Relaxed surfaces of Th2BiSe (R-3m)

Miller indices refer to the conventional cell with roughly a = 4.3 Å, c = 21.5 Å. A slab's termination, or an adsorbate's site, needn't be the most stable one. Unless it was free, the lattice is the bulk crystal's, which may come from another functional.

A (10-14) slab (3 Bi, 3 Se and 6 Th atoms), relaxed in RPBE:
12
Lattice="4.4519 0 0 0 8.8175 0 0 0 22.1882" pbc="T T F"
Bi 2.226 2.179 7.713
Se 2.226 6.62 7.765
Th 0 4.614 8.059
Th 0 8.608 8.268
Th 2.226 6.756 10.974
Bi 0 4.322 11.094
Se 0 8.731 11.094
Th 2.226 1.888 11.214
Th 0 0.036 13.92
Th 0 4.03 14.13
Se 2.226 2.024 14.423
Bi 2.226 6.465 14.475

A (10-14) slab with N added as an adsorbate (6 Bi, 1 N, 6 Se and 12 Th atoms), relaxed in RPBE with the first 14 atoms held:
25
Lattice="-8.9038 0 0 -4.4519 -8.8175 0 0 0 22.1882" pbc="T T F"
Bi -11.13 -6.638 6.463
Bi -6.678 -6.638 6.463
Se -6.678 -2.198 6.515
Se -2.226 -2.198 6.515
Th -8.904 -4.203 6.809
Th -4.452 -4.203 6.809
Th -8.904 -0.209 7.018
Th -4.452 -0.209 7.018
Th -6.678 -2.062 9.724
Th -2.226 -2.062 9.724
Bi -8.904 -4.495 9.844
Bi -4.452 -4.495 9.844
Se -8.904 -0.087 9.844
Se -4.452 -0.087 9.844
Th -11.151 -6.928 9.788
Th -6.656 -6.928 9.788
Th -4.446 -0.103 12.629
Se -10.794 -6.707 12.776
Se -7.005 -6.703 12.778
Th -4.448 -8.562 12.926
Th -8.902 -4.503 12.877
Th -4.447 -4.999 13.131
Bi -6.651 -2.306 13.311
Bi -2.244 -2.306 13.313
N -4.447 -6.834 14.157

A (10-14) slab (6 Bi, 6 Se and 12 Th atoms), relaxed in RPBE with the first 14 atoms held:
24
Lattice="-8.9038 0 0 -4.4519 -8.8175 0 0 0 22.1882" pbc="T T F"
Bi -11.13 -6.638 6.463
Bi -6.678 -6.638 6.463
Se -6.678 -2.198 6.515
Se -2.226 -2.198 6.515
Th -8.904 -4.203 6.809
Th -4.452 -4.203 6.809
Th -8.904 -0.209 7.018
Th -4.452 -0.209 7.018
Th -6.678 -2.062 9.724
Th -2.226 -2.062 9.724
Bi -8.904 -4.495 9.844
Bi -4.452 -4.495 9.844
Se -8.904 -0.087 9.844
Se -4.452 -0.087 9.844
Th -11.13 -6.939 9.958
Th -6.677 -6.939 9.959
Th -8.904 -8.801 12.668
Th -4.453 -8.802 12.671
Th -8.903 -4.802 12.88
Th -4.453 -4.803 12.88
Se -11.131 -6.811 13.168
Se -6.678 -6.811 13.169
Bi -6.677 -2.369 13.224
Bi -2.226 -2.37 13.224
